Relaxed surfaces of Mn4Ni15Sb (P4/mmm)

Miller indices refer to the conventional cell with roughly a = 3.6 Å, c = 17.9 Å. A slab's termination, or an adsorbate's site, needn't be the most stable one. Unless it was free, the lattice is the bulk crystal's, which may come from another functional.

A (001) slab with H2O added as an adsorbate (H2Mn8Ni30OSb2, net moment 48.6 μB), relaxed in r2SCAN with the first 34 atoms held:
43
Lattice="5.0777 0 0 0 5.0777 0 0 0 32.0769" pbc="T T F"
Sb 0 0 6
Ni 2.539 0 6.257
Ni 1.28 1.319 7.798
Ni 3.798 1.319 7.798
Ni 1.28 3.759 7.798
Ni 3.798 3.759 7.798
Mn 0 0 9.531
Ni 2.539 0 9.515
Ni 0 2.539 9.535
Mn 2.539 2.539 9.579
Ni 1.27 1.265 11.29
Ni 3.808 1.265 11.29
Ni 1.27 3.813 11.29
Ni 3.808 3.813 11.29
Mn 0 0 13.044
Ni 2.539 0 13.039
Ni 0 2.539 13.033
Mn 2.539 2.539 13.042
Ni 1.269 1.269 14.788
Ni 3.808 1.269 14.788
Ni 1.269 3.808 14.788
Ni 3.808 3.808 14.788
Mn 0 0 16.535
Ni 2.539 0 16.544
Ni 0 2.539 16.538
Mn 2.539 2.539 16.533
Ni 1.269 1.274 18.287
Ni 3.809 1.274 18.287
Ni 1.269 3.803 18.287
Ni 3.809 3.803 18.287
Mn 0 0 19.998
Ni 2.539 0 20.042
Mn 2.539 2.539 20.046
Ni 0 2.539 20.062
Ni 1.226 1.223 21.791
Ni 3.854 1.219 21.796
Ni 1.27 3.849 21.762
Ni 3.807 3.848 21.762
Ni 0.004 2.657 23.427
Sb 2.544 2.443 23.543
H 4.686 5.008 24.222
O 5.035 4.302 24.799
H 0.866 4.583 24.975

A (001) slab with NH3 added as an adsorbate (H3Mn8NNi30Sb2, net moment 48.6 μB), relaxed in r2SCAN with the first 34 atoms held:
44
Lattice="5.0777 0 0 0 5.0777 0 0 0 32.0769" pbc="T T F"
Sb 0 0 6
Ni 2.539 0 6.257
Ni 1.28 1.319 7.798
Ni 3.798 1.319 7.798
Ni 1.28 3.759 7.798
Ni 3.798 3.759 7.798
Mn 0 0 9.531
Ni 2.539 0 9.515
Ni 0 2.539 9.535
Mn 2.539 2.539 9.579
Ni 1.27 1.265 11.29
Ni 3.808 1.265 11.29
Ni 1.27 3.813 11.29
Ni 3.808 3.813 11.29
Mn 0 0 13.044
Ni 2.539 0 13.039
Ni 0 2.539 13.033
Mn 2.539 2.539 13.042
Ni 1.269 1.269 14.788
Ni 3.808 1.269 14.788
Ni 1.269 3.808 14.788
Ni 3.808 3.808 14.788
Mn 0 0 16.535
Ni 2.539 0 16.544
Ni 0 2.539 16.538
Mn 2.539 2.539 16.533
Ni 1.269 1.274 18.287
Ni 3.809 1.274 18.287
Ni 1.269 3.803 18.287
Ni 3.809 3.803 18.287
Mn 0 0 19.998
Ni 2.539 0 20.042
Mn 2.539 2.539 20.046
Ni 0 2.539 20.062
Ni 1.272 1.226 21.762
Ni 3.806 1.226 21.762
Ni 1.219 3.851 21.792
Ni 3.859 3.851 21.792
Ni 0 2.379 23.461
Sb 2.539 2.658 23.538
H 0 5.061 24.212
N 0 0.823 24.801
H 0.824 0.773 25.391
H 4.254 0.773 25.391
